Relaxed structures from a DFT study of an adlayer of CH3O on Rh(211)

They can include metastable forms and reference structures, such as a clean host or a free molecule. Learned potentials proposed many of the starting structures, and made any amorphous part.

A slab (C14H42O14Rh72), relaxed in rev-vdW-DF2 with the first 36 atoms held:
142
Lattice="10.4379 0 0 -2.0876 10.227 0 0 0 27.5" pbc="T T F"
Rh 9.394 0.852 6
Rh 7.307 2.557 6
Rh 5.219 4.261 6
Rh 3.131 5.966 6
Rh 1.044 7.67 6
Rh -1.044 9.375 6
Rh 3.479 0 6.778
Rh 1.392 1.704 6.778
Rh -0.696 3.409 6.778
Rh 7.654 5.114 6.778
Rh 5.567 6.818 6.778
Rh 3.479 8.523 6.778
Rh 5.915 0.852 7.556
Rh 3.827 2.557 7.556
Rh 1.74 4.261 7.556
Rh -0.348 5.966 7.556
Rh 8.002 7.67 7.556
Rh 5.915 9.375 7.556
Rh 0 0 8.334
Rh 8.35 1.704 8.334
Rh 6.263 3.409 8.334
Rh 4.175 5.114 8.334
Rh 2.088 6.818 8.334
Rh 0 8.523 8.334
Rh 2.436 0.852 9.112
Rh 0.348 2.557 9.112
Rh 8.698 4.261 9.112
Rh 6.611 5.966 9.112
Rh 4.523 7.67 9.112
Rh 2.436 9.375 9.112
Rh 6.959 0 9.89
Rh 4.871 1.704 9.89
Rh 2.783 3.409 9.89
Rh 0.696 5.114 9.89
Rh -1.392 6.818 9.89
Rh 6.959 8.523 9.89
Rh 9.379 0.841 10.625
Rh 7.294 2.537 10.633
Rh -1.048 9.348 10.636
Rh 5.209 4.237 10.698
Rh 3.116 5.939 10.676
Rh 1.042 7.662 10.664
Rh 3.466 0.013 11.422
Rh 1.385 1.681 11.398
Rh -0.676 3.391 11.431
Rh 7.641 5.101 11.411
Rh 5.564 6.813 11.359
Rh 3.472 8.503 11.42
Rh 3.849 2.561 12.192
Rh 1.732 4.249 12.219
Rh 8.002 7.668 12.239
Rh 5.884 9.368 12.212
Rh 5.929 0.829 12.263
Rh -0.374 5.944 12.259
Rh 8.391 1.659 12.905
Rh 8.325 10.213 12.945
Rh 2.051 6.779 12.98
Rh 0.032 8.594 12.958
Rh 6.259 3.378 13.052
Rh 4.099 5.048 13.109
Rh 6.55 5.95 13.63
Rh 2.487 0.846 13.693
Rh 0.325 2.579 13.728
Rh 8.768 4.238 13.697
Rh 4.496 7.688 13.681
Rh 2.517 9.367 13.729
Rh 2.683 3.402 14.54
Rh 6.855 8.549 14.462
Rh 4.929 1.537 14.553
Rh 8.798 6.691 14.571
O 7.386 3.147 14.806
O 1.602 6.229 14.882
O -0.312 8.146 14.881
O 4.887 6.033 14.95
H 9.607 0.846 15.322
O 1.565 1.822 15.351
H 2.065 8.191 15.415
O 5.745 10.023 15.434
Rh 0.43 4.68 15.627
H -1.496 9.643 15.683
O 4.192 2.88 15.938
C 1.913 7.182 15.876
C -0.581 9.069 15.899
C 8.749 0.72 16.006
C 6.997 3.847 15.994
H 5.912 3.891 15.99
H 7.43 4.859 15.997
H 0.3 9.719 15.986
H 8.273 1.691 16.108
O 7.217 7.568 16.179
Rh 3.844 9.999 16.276
C 4.781 5.946 16.378
H 2.826 6.928 16.407
O -0.64 3.252 16.499
O -0.729 6.091 16.452
H 3.949 5.271 16.614
H 1.082 7.292 16.579
C 1.579 1.602 16.766
H 5.719 5.584 16.81
H 4.602 6.955 16.778
H -0.699 8.519 16.845
H 7.339 3.274 16.862
H 9.108 0.385 16.991
H 0.714 0.989 17.047
H 2.516 1.093 17.001
O 1.985 10.068 16.951
O 1.806 4.662 17.143
H 1.535 2.57 17.27
O 6.508 1.296 17.38
C 4.207 2.914 17.361
C 7.067 8.181 17.434
H 6.189 8.835 17.418
O 4.105 8.478 17.628
H 5.106 3.443 17.718
H 3.313 3.454 17.697
H 8.13 5.616 17.749
C 9.15 6.03 17.746
H 7.955 8.768 17.74
H 4.223 1.897 17.764
C 9.695 3.083 17.885
H 9.634 2.004 18.114
H -1.31 7.047 18.168
H 6.886 7.403 18.196
C 1.636 9.621 18.232
H 8.776 3.54 18.3
H 1.361 6.376 18.291
H 0.118 3.474 18.45
H -0.66 5.423 18.406
C 1.799 5.365 18.353
H 1.827 8.543 18.374
H 0.553 9.8 18.379
C 6.798 1.212 18.738
H 2.852 5.504 18.677
H 7.756 0.691 18.951
C 4.384 8.357 18.989
H 2.157 10.172 19.039
H 6.902 2.251 19.111
H 1.284 4.822 19.176
H 4.522 7.277 19.208
H 6.004 0.734 19.343
H 5.312 8.868 19.311
H 3.566 8.712 19.644

A slab (C15H45O15Rh72), relaxed in rev-vdW-DF2 with the first 36 atoms held:
147
Lattice="10.4379 0 0 -2.0876 10.227 0 0 0 27.5" pbc="T T F"
Rh 9.394 0.852 6
Rh 7.307 2.557 6
Rh 5.219 4.261 6
Rh 3.131 5.966 6
Rh 1.044 7.67 6
Rh -1.044 9.375 6
Rh 3.479 0 6.778
Rh 1.392 1.704 6.778
Rh -0.696 3.409 6.778
Rh 7.654 5.114 6.778
Rh 5.567 6.818 6.778
Rh 3.479 8.523 6.778
Rh 5.915 0.852 7.556
Rh 3.827 2.557 7.556
Rh 1.74 4.261 7.556
Rh -0.348 5.966 7.556
Rh 8.002 7.67 7.556
Rh 5.915 9.375 7.556
Rh 0 0 8.334
Rh 8.35 1.704 8.334
Rh 6.263 3.409 8.334
Rh 4.175 5.114 8.334
Rh 2.088 6.818 8.334
Rh 0 8.523 8.334
Rh 2.436 0.852 9.112
Rh 0.348 2.557 9.112
Rh 8.698 4.261 9.112
Rh 6.611 5.966 9.112
Rh 4.523 7.67 9.112
Rh 2.436 9.375 9.112
Rh 6.959 0 9.89
Rh 4.871 1.704 9.89
Rh 2.783 3.409 9.89
Rh 0.696 5.114 9.89
Rh -1.392 6.818 9.89
Rh 6.959 8.523 9.89
Rh 7.29 2.531 10.626
Rh 1.036 7.648 10.64
Rh -1.058 9.351 10.631
Rh 9.394 0.836 10.65
Rh 5.198 4.246 10.672
Rh 3.118 5.929 10.653
Rh 3.477 0.003 11.382
Rh 1.377 1.702 11.435
Rh 9.735 3.417 11.384
Rh 7.648 5.117 11.429
Rh 5.569 6.827 11.377
Rh 3.474 8.526 11.44
Rh 3.819 2.576 12.249
Rh -0.357 5.981 12.23
Rh 5.889 9.389 12.22
Rh 5.897 0.849 12.291
Rh 1.729 4.258 12.312
Rh 8.002 7.646 12.253
Rh 8.337 1.682 12.909
Rh 6.295 3.408 12.92
Rh 2.082 6.822 12.933
Rh -0.001 8.498 12.907
Rh 0.017 0.005 12.964
Rh 4.177 5.11 12.955
Rh 2.396 0.917 13.665
Rh 0.342 2.5 13.658
Rh 8.644 4.395 13.71
Rh 6.616 5.993 13.74
Rh 4.542 7.762 13.716
Rh 2.463 9.311 13.7
Rh 6.984 8.39 14.542
O 6.22 2.667 14.806
Rh 4.754 1.363 14.911
O 4.794 6.124 14.912
O 1.896 6.235 14.87
O -1.979 9.7 14.926
Rh 0.61 4.757 14.951
O 9.623 3.354 15.185
O 1.223 10.217 15.223
H 0.502 7.656 15.471
H 6.712 4.472 15.632
H 0.378 1.32 15.731
H 4.979 4.033 15.717
Rh 8.527 6.46 15.693
C 1.501 7.279 15.745
H 2.254 8.072 15.685
Rh 4.437 9.734 15.663
H 9.117 0.716 15.784
C 6.001 3.659 15.798
C 10.173 0.445 15.882
H 8.106 2.342 16.103
Rh 2.31 3.136 16.092
C 4.551 6.311 16.305
H -0.237 9.227 16.25
C 8.897 3.046 16.374
H 3.493 6.521 16.434
O 6.085 8.805 16.364
C 0.545 9.962 16.456
O -0.317 5.514 16.6
H 5.178 7.126 16.648
O 3.995 2.126 16.673
H 8.465 3.972 16.75
H 2.179 0.665 16.8
H 6.176 3.213 16.783
H 4.798 5.399 16.849
H 1.486 6.896 16.774
H 10.379 0.045 16.881
O 6.966 1.087 16.863
O -1.485 8.018 16.884
O 7.118 5.882 16.99
H 9.587 2.609 17.101
O 3.166 9.162 17.103
O 2.577 4.717 17.221
H 1.278 9.585 17.174
O 1.054 2.373 17.428
C 6.438 8.687 17.732
H 6.765 7.662 17.918
H 4.855 0.797 17.969
C 4.411 1.8 17.982
H 0.24 4.155 18.049
C -0.078 5.201 17.963
H 7.239 9.38 18.012
C 7.42 1.176 18.176
C -1.007 8.034 18.189
H 8.498 0.955 18.29
C 7.149 5.396 18.291
H 3.964 7.628 18.306
H 0.066 7.777 18.268
C 3.337 8.536 18.332
H 5.566 8.91 18.35
H 5.159 2.524 18.352
H 7.602 4.389 18.404
H 0.711 5.848 18.375
H 7.278 2.226 18.514
C 3.017 4.702 18.541
H -0.989 5.353 18.548
H 6.088 5.302 18.608
H -1.117 9.07 18.576
H 3.558 1.808 18.67
C 1.243 1.905 18.728
H 3.906 4.073 18.719
H 2.325 8.212 18.663
H 1.717 0.903 18.778
H 3.303 5.742 18.798
H 6.865 0.551 18.901
H 8.873 7.39 18.892
H 7.625 6.068 19.036
H 3.722 9.2 19.137
H 0.229 1.807 19.17
H 2.231 4.413 19.268
H 1.806 2.586 19.394

A slab (C15H45O15Rh72), relaxed in rev-vdW-DF2 with the first 36 atoms held:
147
Lattice="10.4379 0 0 -2.0876 10.227 0 0 0 27.5" pbc="T T F"
Rh 9.394 0.852 6
Rh 7.307 2.557 6
Rh 5.219 4.261 6
Rh 3.131 5.966 6
Rh 1.044 7.67 6
Rh -1.044 9.375 6
Rh 3.479 0 6.778
Rh 1.392 1.704 6.778
Rh -0.696 3.409 6.778
Rh 7.654 5.114 6.778
Rh 5.567 6.818 6.778
Rh 3.479 8.523 6.778
Rh 5.915 0.852 7.556
Rh 3.827 2.557 7.556
Rh 1.74 4.261 7.556
Rh -0.348 5.966 7.556
Rh 8.002 7.67 7.556
Rh 5.915 9.375 7.556
Rh 0 0 8.334
Rh 8.35 1.704 8.334
Rh 6.263 3.409 8.334
Rh 4.175 5.114 8.334
Rh 2.088 6.818 8.334
Rh 0 8.523 8.334
Rh 2.436 0.852 9.112
Rh 0.348 2.557 9.112
Rh 8.698 4.261 9.112
Rh 6.611 5.966 9.112
Rh 4.523 7.67 9.112
Rh 2.436 9.375 9.112
Rh 6.959 0 9.89
Rh 4.871 1.704 9.89
Rh 2.783 3.409 9.89
Rh 0.696 5.114 9.89
Rh -1.392 6.818 9.89
Rh 6.959 8.523 9.89
Rh 9.381 0.852 10.629
Rh 3.122 5.93 10.647
Rh 1.035 7.647 10.646
Rh -1.057 9.35 10.622
Rh 7.289 2.522 10.666
Rh 5.205 4.239 10.679
Rh 3.466 0.012 11.385
Rh 1.367 1.705 11.443
Rh 9.726 3.407 11.399
Rh 7.644 5.112 11.428
Rh 5.567 6.829 11.373
Rh 3.463 8.533 11.415
Rh 3.816 2.573 12.246
Rh -0.351 5.978 12.234
Rh 5.93 9.376 12.197
Rh 5.899 0.851 12.266
Rh 1.724 4.261 12.295
Rh 8.018 7.648 12.28
Rh 2.11 6.831 12.916
Rh -0.015 8.503 12.93
Rh -2.059 10.178 12.918
Rh 8.347 1.621 12.982
Rh 6.29 3.423 12.964
Rh 4.178 5.107 12.958
Rh 2.361 0.924 13.702
Rh 0.347 2.506 13.671
Rh 8.635 4.397 13.7
Rh 6.619 6.011 13.734
Rh 4.549 7.84 13.676
Rh 2.457 9.337 13.663
Rh 6.992 8.399 14.597
O 1.951 6.178 14.829
O 4.773 6.193 14.83
O 8.145 0.792 14.896
Rh 4.801 1.414 14.898
O 6.175 2.804 14.894
Rh 0.572 4.784 14.927
O 9.55 3.431 15.224
O 1.313 10.216 15.164
H 7.879 9.915 15.295
H 10.066 1.402 15.444
C 9.334 0.602 15.603
Rh 8.529 6.542 15.614
H 0.643 7.603 15.569
H 2.398 8.018 15.594
H 6.542 4.627 15.739
C 1.658 7.224 15.74
Rh 2.227 2.983 15.827
H 4.831 4.091 15.806
C 5.874 3.776 15.886
Rh 4.536 10.017 15.903
H -0.268 9.228 15.977
H 8.018 2.513 16.226
C 4.442 6.305 16.22
C 0.546 9.875 16.316
C 8.801 3.242 16.433
H 3.635 5.592 16.418
H 4.102 7.323 16.409
O 5.935 8.636 16.426
O 3.928 2.12 16.601
O -0.291 5.655 16.557
H 9.147 0.513 16.677
H 2.191 0.553 16.732
H 8.361 4.198 16.702
O -1.575 8.186 16.708
H 5.348 6.11 16.805
H 1.764 6.843 16.765
H 6.065 3.326 16.87
O 0.928 2.017 16.974
H 1.203 9.37 17.026
O 7.214 5.941 17.06
O 3.174 9.155 17.053
H 9.473 2.868 17.204
O 2.406 4.466 17.186
O 6.907 1.243 17.271
C 6.407 8.686 17.758
H 4.57 0.686 17.93
C 4.198 1.717 17.935
C -0.045 5.394 17.924
H 7.2 9.433 17.908
H 6.798 7.702 18.013
C -1.066 8.234 18.007
H 0.098 4.323 18.099
H -0.024 7.879 18.08
H 4.229 4.362 18.22
H 0.862 5.922 18.261
C 3.269 8.602 18.332
H -1.076 9.293 18.331
C 0.92 1.913 18.367
H 4.956 2.374 18.387
C 3.141 4.495 18.37
C 7.277 5.462 18.367
H 3.86 7.665 18.372
H 5.572 8.932 18.422
H 3.286 1.774 18.536
H 7.798 4.492 18.49
H -0.886 5.745 18.527
C 7.287 1.242 18.606
H 1.545 1.079 18.749
H -0.123 1.686 18.671
H 6.225 5.298 18.687
H 8.765 7.684 18.749
H 2.239 8.347 18.662
H 8.293 0.818 18.8
H 2.996 5.499 18.823
H 7.328 2.304 18.932
H 1.21 2.835 18.9
H 2.812 3.762 19.132
H 7.706 6.17 19.108
H 3.676 9.29 19.098
H 6.573 0.739 19.291

A slab (C15H45O15Rh72), relaxed in rev-vdW-DF2 with the first 36 atoms held:
147
Lattice="10.4379 0 0 -2.0876 10.227 0 0 0 27.5" pbc="T T F"
Rh 9.394 0.852 6
Rh 7.307 2.557 6
Rh 5.219 4.261 6
Rh 3.131 5.966 6
Rh 1.044 7.67 6
Rh -1.044 9.375 6
Rh 3.479 0 6.778
Rh 1.392 1.704 6.778
Rh -0.696 3.409 6.778
Rh 7.654 5.114 6.778
Rh 5.567 6.818 6.778
Rh 3.479 8.523 6.778
Rh 5.915 0.852 7.556
Rh 3.827 2.557 7.556
Rh 1.74 4.261 7.556
Rh -0.348 5.966 7.556
Rh 8.002 7.67 7.556
Rh 5.915 9.375 7.556
Rh 0 0 8.334
Rh 8.35 1.704 8.334
Rh 6.263 3.409 8.334
Rh 4.175 5.114 8.334
Rh 2.088 6.818 8.334
Rh 0 8.523 8.334
Rh 2.436 0.852 9.112
Rh 0.348 2.557 9.112
Rh 8.698 4.261 9.112
Rh 6.611 5.966 9.112
Rh 4.523 7.67 9.112
Rh 2.436 9.375 9.112
Rh 6.959 0 9.89
Rh 4.871 1.704 9.89
Rh 2.783 3.409 9.89
Rh 0.696 5.114 9.89
Rh -1.392 6.818 9.89
Rh 6.959 8.523 9.89
Rh 9.384 0.847 10.612
Rh 7.302 2.518 10.657
Rh 5.204 4.241 10.676
Rh 3.121 5.93 10.651
Rh 1.033 7.651 10.651
Rh -1.07 9.365 10.673
Rh 3.474 0.005 11.39
Rh 1.377 1.697 11.437
Rh 9.738 3.421 11.382
Rh 7.641 5.119 11.432
Rh 5.564 6.826 11.374
Rh 3.462 8.53 11.429
Rh 3.821 2.574 12.25
Rh -0.35 5.979 12.232
Rh 5.9 9.368 12.191
Rh 5.903 0.844 12.285
Rh 1.735 4.261 12.291
Rh 8.009 7.631 12.253
Rh 8.347 1.676 12.926
Rh 6.297 3.4 12.932
Rh 2.102 6.832 12.933
Rh -0.015 8.5 12.942
Rh 4.181 5.104 12.961
Rh 8.351 10.2 12.969
Rh 0.385 2.528 13.649
Rh 2.384 0.907 13.684
Rh 8.645 4.388 13.697
Rh 6.611 6.01 13.737
Rh 4.527 7.787 13.716
Rh 2.462 9.323 13.692
Rh 6.977 8.44 14.52
O 9.23 0.3 14.67
O 6.249 2.688 14.834
Rh 4.793 1.371 14.907
Rh 0.601 4.781 14.928
O 1.928 6.225 14.86
O 4.798 6.154 14.913
O 3.351 0.006 15.209
O 9.612 3.387 15.194
H 0.578 7.666 15.497
H 6.63 4.533 15.647
Rh 8.541 6.521 15.573
H 0.234 1.37 15.697
H 4.919 4.011 15.679
C 1.575 7.276 15.745
H 2.339 8.057 15.657
C 5.956 3.688 15.8
Rh 4.462 9.783 15.77
C 9.959 0.566 15.878
Rh 2.298 3.12 16.01
H 8.094 2.42 16.153
H -0.181 9.209 16.189
H 8.417 9.891 16.175
C 4.577 6.309 16.312
C 8.844 3.181 16.384
O 6.085 8.752 16.405
C 0.559 9.977 16.422
O -0.297 5.597 16.548
H 3.527 6.537 16.463
H 9.243 0.848 16.648
O 3.974 2.116 16.648
H 8.367 4.125 16.637
H 2.135 0.661 16.735
H 5.228 7.104 16.667
O -1.484 8.095 16.742
H 6.121 3.266 16.798
H 4.813 5.381 16.831
H 1.587 6.895 16.775
O 7.159 5.957 16.926
O 7.012 1.114 16.983
O 3.172 9.165 17.134
H 9.512 2.843 17.179
O 2.581 4.697 17.154
H 1.276 9.63 17.172
O 1.02 2.333 17.318
C 6.508 8.761 17.757
C -0.056 5.257 17.905
H 7.311 9.484 17.936
H 4.759 0.81 18.02
C 4.363 1.833 17.974
H 0.291 4.22 17.97
H 6.855 7.761 18.021
C -0.986 8.102 18.045
H 0.084 7.833 18.101
C 7.176 5.481 18.23
C 7.359 1.238 18.326
H 5.14 2.536 18.32
H 7.582 4.455 18.349
H 0.715 5.915 18.337
H 4.044 7.663 18.324
C 3.393 8.553 18.365
H 5.662 9.025 18.396
H -1.084 9.133 18.442
H 8.411 0.969 18.549
C 3.038 4.705 18.467
H -0.973 5.369 18.492
C 1.173 1.896 18.633
H 7.246 2.308 18.607
H 4.011 4.202 18.615
H 6.115 5.441 18.559
H 1.721 0.937 18.727
H 3.505 1.919 18.65
H 8.899 7.452 18.744
H 2.397 8.21 18.719
H 3.178 5.766 18.754
H 6.714 0.674 19.025
H 0.146 1.723 19.02
H 7.689 6.13 18.971
H 2.316 4.288 19.198
H 3.782 9.231 19.153
H 1.641 2.628 19.32

A slab (C15H45O15Rh72), relaxed in rev-vdW-DF2 with the first 36 atoms held:
147
Lattice="10.4379 0 0 -2.0876 10.227 0 0 0 27.5" pbc="T T F"
Rh 9.394 0.852 6
Rh 7.307 2.557 6
Rh 5.219 4.261 6
Rh 3.131 5.966 6
Rh 1.044 7.67 6
Rh -1.044 9.375 6
Rh 3.479 0 6.778
Rh 1.392 1.704 6.778
Rh -0.696 3.409 6.778
Rh 7.654 5.114 6.778
Rh 5.567 6.818 6.778
Rh 3.479 8.523 6.778
Rh 5.915 0.852 7.556
Rh 3.827 2.557 7.556
Rh 1.74 4.261 7.556
Rh -0.348 5.966 7.556
Rh 8.002 7.67 7.556
Rh 5.915 9.375 7.556
Rh 0 0 8.334
Rh 8.35 1.704 8.334
Rh 6.263 3.409 8.334
Rh 4.175 5.114 8.334
Rh 2.088 6.818 8.334
Rh 0 8.523 8.334
Rh 2.436 0.852 9.112
Rh 0.348 2.557 9.112
Rh 8.698 4.261 9.112
Rh 6.611 5.966 9.112
Rh 4.523 7.67 9.112
Rh 2.436 9.375 9.112
Rh 6.959 0 9.89
Rh 4.871 1.704 9.89
Rh 2.783 3.409 9.89
Rh 0.696 5.114 9.89
Rh -1.392 6.818 9.89
Rh 6.959 8.523 9.89
Rh 9.381 0.852 10.629
Rh 3.122 5.929 10.647
Rh 1.035 7.647 10.646
Rh -1.057 9.35 10.622
Rh 7.289 2.522 10.666
Rh 5.205 4.239 10.679
Rh 3.466 0.012 11.385
Rh 1.367 1.705 11.443
Rh 9.726 3.407 11.399
Rh 7.644 5.112 11.428
Rh 5.567 6.829 11.373
Rh 3.463 8.533 11.415
Rh 3.816 2.573 12.246
Rh -0.352 5.978 12.234
Rh 5.93 9.376 12.197
Rh 5.899 0.851 12.266
Rh 1.723 4.261 12.295
Rh 8.018 7.648 12.28
Rh 2.11 6.831 12.916
Rh -0.015 8.503 12.93
Rh -2.06 10.178 12.918
Rh 8.347 1.621 12.982
Rh 6.29 3.423 12.964
Rh 4.178 5.107 12.959
Rh 2.361 0.924 13.702
Rh 0.347 2.506 13.671
Rh 8.635 4.398 13.7
Rh 6.619 6.011 13.734
Rh 4.549 7.839 13.676
Rh 2.457 9.337 13.663
Rh 6.992 8.4 14.596
O 1.951 6.179 14.829
O 4.773 6.192 14.83
O 8.144 0.791 14.897
Rh 4.801 1.415 14.898
O 6.175 2.804 14.895
Rh 0.571 4.784 14.926
O 9.55 3.432 15.224
O 1.313 10.217 15.164
H 7.878 9.915 15.302
H 10.065 1.403 15.444
C 9.333 0.604 15.605
Rh 8.528 6.542 15.613
H 0.643 7.604 15.569
H 2.398 8.018 15.595
H 6.542 4.626 15.74
C 1.657 7.224 15.74
Rh 2.227 2.983 15.827
H 4.832 4.091 15.807
C 5.874 3.775 15.887
Rh 4.534 10.018 15.905
H -0.268 9.228 15.977
H 8.016 2.514 16.226
C 4.442 6.305 16.22
C 0.547 9.876 16.316
C 8.8 3.243 16.432
H 3.635 5.592 16.418
H 4.102 7.323 16.407
O 5.935 8.638 16.426
O 3.926 2.121 16.6
O -0.292 5.655 16.556
H 9.145 0.52 16.679
H 2.191 0.554 16.731
H 8.361 4.199 16.702
O -1.575 8.186 16.707
H 5.348 6.11 16.805
H 1.762 6.843 16.765
H 6.065 3.325 16.87
O 0.927 2.016 16.973
H 1.203 9.37 17.026
O 7.213 5.942 17.06
O 3.174 9.155 17.056
H 9.472 2.869 17.204
O 2.404 4.467 17.185
O 6.909 1.243 17.274
C 6.409 8.689 17.757
H 4.567 0.687 17.931
C 4.197 1.718 17.935
C -0.047 5.394 17.923
H 7.201 9.437 17.906
H 6.802 7.705 18.012
C -1.065 8.234 18.006
H 0.096 4.322 18.097
H -0.023 7.879 18.078
H 4.223 4.364 18.226
H 0.859 5.921 18.26
C 3.27 8.597 18.332
H -1.074 9.293 18.329
C 0.917 1.91 18.366
H 4.954 2.376 18.386
C 3.134 4.495 18.372
C 7.274 5.462 18.367
H 3.862 7.661 18.368
H 5.574 8.933 18.422
H 3.284 1.776 18.535
H 7.795 4.492 18.49
H -0.888 5.743 18.525
C 7.28 1.24 18.612
H 1.549 1.083 18.749
H -0.125 1.672 18.666
H 6.222 5.298 18.686
H 8.767 7.683 18.748
H 2.241 8.339 18.662
H 8.284 0.813 18.813
H 2.986 5.497 18.827
H 7.321 2.301 18.939
H 1.196 2.835 18.9
H 2.803 3.759 19.13
H 7.703 6.17 19.109
H 3.679 9.282 19.101
H 6.56 0.738 19.291
